Relaxed point defects in CoSi2 (Fm-3m)

Each is one defect in a periodic cell, named by the atoms that it adds and removes. Nearby atoms may have rearranged, and its site needn't be the most stable one. Unless it was free, the lattice is the bulk crystal's, which may come from another functional.

One Co vacancy (Co19Si40), relaxed in r2SCAN:
59
Lattice="-2.6575 5.3149 7.9724 7.9724 5.3149 2.6575 2.6575 5.3149 -7.9724" pbc="T T T"
Si 3.978 6.617 -6.654
Si 1.321 3.969 -3.956
Si 4 6.639 -3.975
Si 1.321 6.661 -3.956
Si 6.633 9.306 -3.973
Si 9.312 9.328 -3.995
Co 5.315 7.972 -2.657
Co 8.002 10.63 -2.656
Co 2.662 5.315 -2.647
Si 1.332 3.991 -1.328
Si 3.982 3.978 -1.312
Si 1.332 6.639 -1.328
Si 6.63 6.639 -1.34
Si 3.982 6.652 -1.312
Si 1.318 9.328 -1.32
Si 3.997 9.306 -1.342
Si 6.661 9.293 -1.324
Si 6.661 11.967 -1.324
Co 2.627 2.616 -0.002
Co 0 5.315 0
Co 5.313 5.315 0.029
Co 7.97 7.931 0.031
Co 2.627 8.014 -0.002
Co 5.326 10.63 -0.005
Co 7.97 13.328 0.031
Si 1.328 3.991 1.332
Si 3.956 3.969 1.321
Si 1.328 6.639 1.332
Si 6.652 6.617 1.34
Si 3.956 6.661 1.321
Si 1.32 9.328 1.318
Si 4.017 9.284 1.337
Si 6.644 9.306 1.325
Si 4.017 11.976 1.337
Si 6.644 11.954 1.325
Co 0.002 2.616 2.627
Co 0.002 8.014 2.627
Co 2.659 10.63 2.628
Co 2.647 5.315 2.662
Co 5.346 7.931 2.66
Co 5.346 13.328 2.66
Si 1.312 3.978 3.982
Si 3.975 6.639 4
Si 6.654 6.617 3.978
Si 1.312 6.652 3.982
Si 1.342 9.306 3.997
Si 3.991 9.293 3.969
Si 6.64 9.306 3.985
Si 3.991 11.967 3.969
Si 6.64 11.954 3.985
Co -0.029 5.315 5.313
Co 2.657 7.972 5.315
Co 5.31 10.63 5.304
Si 1.34 6.639 6.63
Si 3.973 9.306 6.633
Si 6.652 9.284 6.613
Si 6.652 11.976 6.613
Si -1.34 6.617 6.652
Si 3.995 9.328 9.312

One Si vacancy (Co20Si39), relaxed in r2SCAN:
59
Lattice="-2.6575 5.3149 7.9724 7.9724 5.3149 2.6575 2.6575 5.3149 -7.9724" pbc="T T T"
Si 1.343 6.638 -3.982
Si 6.647 9.304 -3.98
Si 9.327 9.342 -3.969
Si 3.974 6.628 -3.928
Co 2.64 5.283 -2.61
Co 5.329 7.96 -2.644
Co 7.959 10.642 -2.643
Si 1.312 3.945 -1.303
Si 3.935 3.935 -1.257
Si 1.328 6.648 -1.321
Si 3.996 6.621 -1.318
Si 6.644 6.61 -1.329
Si 1.346 9.325 -1.316
Si 3.992 9.298 -1.332
Si 6.644 9.301 -1.329
Si 9.295 9.298 -1.326
Si 6.644 11.992 -1.329
Co 5.318 5.281 0.03
Co 2.663 7.966 -0.007
Co 7.958 7.96 -0.014
Co 5.328 10.642 -0.014
Co 8.003 13.321 -0.003
Co 0.081 0.096 0.074
Co 2.583 2.561 0.081
Si 1.329 4.008 1.329
Si 3.974 3.962 1.346
Si 1.329 6.644 1.329
Si 3.979 6.639 1.328
Si 6.64 6.649 1.343
Si 1.329 9.279 1.329
Si 3.96 9.342 1.312
Si 6.641 9.304 1.323
Si 4.045 11.974 1.341
Si 6.654 11.981 1.319
Co 0.074 2.561 2.577
Co 5.268 8.005 2.64
Co 2.577 10.726 2.583
Co 2.665 5.321 2.663
Co -0.005 7.966 2.665
Co 7.965 10.636 2.652
Co 5.362 13.32 2.675
Si -1.277 3.935 3.915
Si 3.915 9.353 3.935
Si 1.346 3.945 3.96
Si 1.33 6.648 3.979
Si 3.976 6.666 3.996
Si 6.585 6.659 3.974
Si 1.312 9.325 3.974
Si 6.656 9.277 3.969
Si 3.99 11.964 3.971
Si 6.651 11.954 3.987
Co 0.017 5.283 5.268
Co 2.627 8.006 5.318
Co 5.312 10.596 5.285
Si -1.316 6.628 6.585
Si 1.314 6.638 6.64
Si 3.986 9.301 6.644
Si 6.634 11.936 6.633
Si 4.058 9.353 9.353
